Relaxed structures: Pm-3m KMgF3(110) on Fm-3m BaSe(100)

5 cells of KMgF3(110) on 5 of BaSe(100), with [1-1-1] along [001]; the film is strained by +4.1% and −4.9% in the plane and +0.5% along its normal. The learned potential PET-MAD placed the film on the substrate, for up to three pairs of terminations. DFT then relaxed up to 6 Å on each side of the interface, with the rest of the substrate held and the rest of the film rigid, and the same atoms of each slab alone.

The interface (30 Ba, 105 F, 35 K, 35 Mg and 30 Se atoms), relaxed in r2SCAN+rVV10:
235
Lattice="4.6734 4.6734 0 -14.0203 9.3468 0 0 0 51.2" pbc="T T F"
Se 0.002 0.005 6.533
Se -4.672 4.679 6.533
Se 0.002 4.679 6.533
Se -9.345 9.352 6.533
Se -4.672 9.352 6.533
Ba -2.334 2.341 6.556
Ba 2.339 2.34 6.556
Ba -7.008 7.014 6.556
Ba -2.334 7.014 6.556
Ba -7.008 11.687 6.556
Ba 0.003 0.005 9.786
Se -2.335 2.343 9.791
Se 2.338 2.343 9.791
Ba -4.67 4.679 9.786
Ba 0.003 4.679 9.786
Se -7.009 7.017 9.791
Se -2.335 7.017 9.791
Ba -9.344 9.352 9.786
Ba -4.67 9.352 9.786
Se -7.008 11.69 9.791
Se 0 0 13.106
Ba -2.337 2.337 13.106
Ba 2.337 2.337 13.106
Se -4.673 4.673 13.106
Se 0 4.673 13.106
Ba -7.01 7.01 13.106
Ba -2.337 7.01 13.106
Se -9.347 9.347 13.106
Se -4.673 9.347 13.106
Ba -7.01 11.684 13.106
Ba 0 0 16.411
Se -2.337 2.337 16.411
Se 2.337 2.337 16.411
Ba -4.673 4.673 16.411
Ba 0 4.673 16.411
Se -7.01 7.01 16.411
Se -2.337 7.01 16.411
Ba -9.347 9.347 16.411
Ba -4.673 9.347 16.411
Se -7.01 11.684 16.411
Se -9.336 9.373 19.607
Ba -6.989 11.697 19.618
Ba 2.225 2.278 19.712
Se 4.563 4.608 19.687
Ba -6.902 7.067 19.711
Se -4.576 9.424 19.695
Ba -2.406 2.277 19.807
Se -0.078 4.625 19.818
Se -4.615 4.691 19.824
Ba -2.307 7.057 19.842
Ba -9.309 9.416 22.704
Se -6.991 11.777 22.757
Se -6.867 7.382 22.925
Ba -9.483 13.735 22.932
Ba -4.531 9.652 22.981
Se -11.872 11.377 22.992
Ba -0.156 4.448 23.177
Ba -4.56 4.752 23.21
Se -2.295 7.247 23.285
Se -2.473 2.056 23.374
F -5.061 11.059 25.249
F -2.44 4.723 25.263
F -5.983 5.506 25.304
F 1.096 3.995 25.445
F -9.111 12.442 25.383
K -11.446 8.328 26.078
K -7.641 7.343 26.188
K -4.001 6.482 26.444
F -7.463 10.214 26.401
Mg -2.7 3.289 26.461
F -4.629 3.531 26.462
K 3.272 4.741 26.498
F -3.718 9.14 26.486
F -11.18 11.116 26.53
Mg 1.04 2.482 26.597
F -0.88 2.661 26.584
K -0.457 5.649 26.567
Mg -1.781 8.895 26.569
Mg -9.261 10.987 26.624
Mg -5.532 9.92 26.653
F 0.76 0.93 27.84
F -5.822 8.402 27.845
F -9.516 9.358 27.786
F 1.676 6.517 27.858
F -2.032 7.449 27.889
F -2.542 4.647 27.988
F -6.274 5.578 27.995
F -5.346 11.24 28.009
F 1.252 3.712 28.09
F -9.041 12.159 28.093
F -4.154 6.604 29.327
Mg -6.031 7.047 29.33
F -7.887 7.536 29.341
Mg -9.747 8.029 29.308
Mg -8.799 13.639 29.346
K -0.891 2.845 29.362
K -4.613 3.758 29.356
F 3.346 4.766 29.371
Mg 1.466 5.196 29.369
F -0.414 5.655 29.361
Mg -2.291 6.1 29.355
F -11.603 8.508 29.375
K -3.686 9.385 29.383
K -7.431 10.345 29.387
K -11.163 11.259 29.383
F 0.763 1.027 30.745
F 1.681 6.627 30.745
F -2.056 7.543 30.744
F -5.785 8.481 30.733
F -9.506 9.433 30.729
F 1.229 3.829 30.806
F -2.523 4.742 30.781
F -6.25 5.673 30.771
F -5.31 11.291 30.767
F -9.047 12.243 30.797
Mg 0.992 2.4 32.174
F -0.877 2.867 32.174
Mg -2.747 3.335 32.174
F -4.616 3.802 32.174
K 3.329 4.737 32.174
K -0.41 5.671 32.174
K -4.149 6.606 32.174
K -7.887 7.541 32.174
K -11.626 8.475 32.174
Mg -1.812 8.943 32.174
F -3.681 9.41 32.174
Mg -5.551 9.877 32.174
F -7.42 10.345 32.174
Mg -9.289 10.812 32.174
F -11.159 11.279 32.174
F 0.758 0.998 33.578
F 1.226 3.802 33.578
F -2.513 4.737 33.578
F -6.252 5.671 33.578
F 1.693 6.606 33.578
F -2.046 7.541 33.578
F -5.784 8.475 33.578
F -9.523 9.41 33.578
F -5.317 11.279 33.578
F -9.056 12.214 33.578
K -0.877 2.867 34.981
K -4.616 3.802 34.981
F 3.329 4.737 34.981
Mg 1.46 5.204 34.981
F -0.41 5.671 34.981
Mg -2.279 6.139 34.981
F -4.149 6.606 34.981
Mg -6.018 7.073 34.981
F -7.887 7.541 34.981
Mg -9.757 8.008 34.981
F -11.626 8.475 34.981
K -3.681 9.41 34.981
K -7.42 10.345 34.981
K -11.159 11.279 34.981
Mg -8.822 13.616 34.981
F 0.758 0.998 36.384
F 1.226 3.802 36.384
F -2.513 4.737 36.384
F -6.252 5.671 36.384
F 1.693 6.606 36.384
F -2.046 7.541 36.384
F -5.784 8.475 36.384
F -9.523 9.41 36.384
F -5.317 11.279 36.384
F -9.056 12.214 36.384
Mg 0.992 2.4 37.788
F -0.877 2.867 37.788
Mg -2.747 3.335 37.788
F -4.616 3.802 37.788
K 3.329 4.737 37.788
K -0.41 5.671 37.788
K -4.149 6.606 37.788
K -7.887 7.541 37.788
K -11.626 8.475 37.788
Mg -1.812 8.943 37.788
F -3.681 9.41 37.788
Mg -5.551 9.877 37.788
F -7.42 10.345 37.788
Mg -9.289 10.812 37.788
F -11.159 11.279 37.788
F 0.758 0.998 39.191
F 1.226 3.802 39.191
F -2.513 4.737 39.191
F -6.252 5.671 39.191
F 1.693 6.606 39.191
F -2.046 7.541 39.191
F -5.784 8.475 39.191
F -9.523 9.41 39.191
F -5.317 11.279 39.191
F -9.056 12.214 39.191
K -0.892 2.83 40.582
K -4.631 3.765 40.582
F 3.338 4.744 40.61
Mg 1.465 5.197 40.615
F -0.401 5.679 40.61
Mg -2.274 6.131 40.615
F -4.14 6.614 40.61
Mg -6.013 7.066 40.615
F -7.878 7.548 40.61
Mg -9.751 8.001 40.615
F -11.617 8.483 40.61
K -3.696 9.373 40.582
K -7.435 10.308 40.582
K -11.173 11.242 40.582
Mg -8.817 13.609 40.615
F 1.212 3.729 41.911
F -2.527 4.664 41.911
F -6.266 5.598 41.911
F -5.331 11.206 41.911
F -9.07 12.141 41.911
F 0.749 0.92 42.108
F 1.683 6.528 42.108
F -2.055 7.463 42.108
F -5.794 8.398 42.108
F -9.533 9.333 42.108
Mg 1.031 2.458 43.349
Mg -2.708 3.393 43.349
Mg -6.447 4.328 43.349
Mg -5.512 9.936 43.349
Mg -9.251 10.871 43.349
F -0.918 2.592 43.519
F -4.656 3.526 43.519
F -3.722 9.134 43.519
F -7.46 10.069 43.519
F -11.199 11.004 43.519
K 3.436 4.589 43.639
K -0.302 5.524 43.639
K -4.041 6.458 43.639
K -7.78 7.393 43.639
K -11.519 8.328 43.639
F 1.3 3.789 44.635
F -2.438 4.724 44.635
F -6.177 5.658 44.635
F -5.242 11.266 44.635
F -8.981 12.201 44.635

The strained slab of Pm-3m KMgF3(110) alone (105 F, 35 K and 35 Mg atoms), relaxed in r2SCAN+rVV10:
175
Lattice="4.6734 4.6734 0 -14.0203 9.3468 0 0 0 33.6" pbc="T T F"
F 1.296 3.81 7.156
F -2.443 4.742 7.155
F -6.182 5.677 7.154
F -9.92 6.613 7.155
F -8.983 12.22 7.154
K 3.43 4.598 8.126
K -0.314 5.532 8.137
K -4.05 6.467 8.128
K -7.787 7.402 8.129
K -11.526 8.337 8.132
F -0.923 2.61 8.273
F -4.662 3.544 8.274
F -3.728 9.152 8.273
F -7.466 10.087 8.272
F -11.204 11.023 8.272
Mg 1.023 2.471 8.427
Mg -2.716 3.404 8.426
Mg -6.455 4.339 8.427
Mg -5.52 9.947 8.427
Mg -9.258 10.882 8.426
F 0.743 0.926 9.658
F 1.678 6.534 9.659
F -2.062 7.468 9.659
F -5.8 8.403 9.659
F -9.539 9.338 9.659
F 1.208 3.725 9.875
F -2.53 4.66 9.874
F -6.269 5.595 9.874
F -5.335 11.203 9.874
F -9.073 12.138 9.874
K -0.89 2.842 11.197
K -4.63 3.777 11.196
F 3.33 4.749 11.171
Mg 1.458 5.206 11.16
F -0.409 5.684 11.17
Mg -2.281 6.14 11.16
F -4.148 6.617 11.17
Mg -6.02 7.075 11.159
F -7.887 7.553 11.17
Mg -9.759 8.01 11.16
F -11.626 8.488 11.17
K -3.694 9.385 11.197
K -7.434 10.319 11.196
K -11.172 11.254 11.196
Mg -8.824 13.618 11.159
F 0.753 1.022 12.558
F 1.222 3.827 12.607
F -2.517 4.761 12.607
F -6.256 5.696 12.607
F 1.687 6.63 12.558
F -2.052 7.565 12.558
F -5.79 8.499 12.558
F -9.529 9.434 12.558
F -5.321 11.304 12.607
F -9.059 12.239 12.606
Mg 0.987 2.408 13.992
F -0.882 2.875 13.992
Mg -2.752 3.343 13.992
F -4.621 3.81 13.992
K 3.324 4.745 13.992
K -0.415 5.679 13.992
K -4.154 6.614 13.992
K -7.892 7.549 13.992
K -11.631 8.483 13.992
Mg -1.817 8.951 13.992
F -3.686 9.418 13.992
Mg -5.556 9.885 13.992
F -7.425 10.353 13.992
Mg -9.294 10.82 13.992
F -11.164 11.287 13.992
F 0.753 1.006 15.396
F 1.221 3.81 15.396
F -2.518 4.745 15.396
F -6.257 5.679 15.396
F 1.688 6.614 15.396
F -2.051 7.549 15.396
F -5.789 8.483 15.396
F -9.528 9.418 15.396
F -5.322 11.287 15.396
F -9.061 12.222 15.396
K -0.882 2.875 16.799
K -4.621 3.81 16.799
F 3.324 4.745 16.799
Mg 1.454 5.212 16.799
F -0.415 5.679 16.799
Mg -2.284 6.147 16.799
F -4.154 6.614 16.799
Mg -6.023 7.081 16.799
F -7.892 7.549 16.799
Mg -9.762 8.016 16.799
F -11.631 8.483 16.799
K -3.686 9.418 16.799
K -7.425 10.353 16.799
K -11.164 11.287 16.799
Mg -8.827 13.624 16.799
F 0.753 1.006 18.203
F 1.221 3.81 18.203
F -2.518 4.745 18.203
F -6.257 5.679 18.203
F 1.688 6.614 18.203
F -2.051 7.549 18.203
F -5.789 8.483 18.203
F -9.528 9.418 18.203
F -5.322 11.287 18.203
F -9.061 12.222 18.203
Mg 0.987 2.408 19.606
F -0.882 2.875 19.606
Mg -2.752 3.343 19.606
F -4.621 3.81 19.606
K 3.324 4.745 19.606
K -0.415 5.679 19.606
K -4.154 6.614 19.606
K -7.892 7.549 19.606
K -11.631 8.483 19.606
Mg -1.817 8.951 19.606
F -3.686 9.418 19.606
Mg -5.556 9.885 19.606
F -7.425 10.353 19.606
Mg -9.294 10.82 19.606
F -11.164 11.287 19.606
F 0.753 1.006 21.01
F 1.221 3.81 21.01
F -2.518 4.745 21.01
F -6.257 5.679 21.01
F 1.688 6.614 21.01
F -2.051 7.549 21.01
F -5.789 8.483 21.01
F -9.528 9.418 21.01
F -5.322 11.287 21.01
F -9.061 12.222 21.01
K -0.897 2.838 22.4
K -4.636 3.773 22.4
F 3.333 4.752 22.429
Mg 1.46 5.205 22.434
F -0.406 5.687 22.429
Mg -2.279 6.139 22.434
F -4.145 6.622 22.429
Mg -6.018 7.074 22.434
F -7.883 7.556 22.429
Mg -9.756 8.009 22.434
F -11.622 8.491 22.429
K -3.701 9.381 22.4
K -7.44 10.316 22.4
K -11.178 11.251 22.4
Mg -8.822 13.617 22.434
F 1.206 3.737 23.73
F -2.532 4.672 23.73
F -6.271 5.606 23.73
F -5.336 11.214 23.73
F -9.075 12.149 23.73
F 0.744 0.928 23.927
F 1.679 6.536 23.927
F -2.06 7.471 23.927
F -5.799 8.406 23.927
F -9.538 9.341 23.927
Mg 1.026 2.466 25.167
Mg -2.713 3.401 25.167
Mg -6.452 4.336 25.167
Mg -5.517 9.944 25.167
Mg -9.256 10.879 25.167
F -0.923 2.6 25.337
F -4.661 3.534 25.337
F -3.727 9.142 25.337
F -7.465 10.077 25.337
F -11.204 11.012 25.337
K 3.431 4.597 25.458
K -0.307 5.532 25.458
K -4.046 6.466 25.458
K -7.785 7.401 25.458
K -11.524 8.336 25.458
F 1.295 3.797 26.454
F -2.443 4.732 26.454
F -6.182 5.666 26.454
F -5.247 11.274 26.454
F -8.986 12.209 26.454
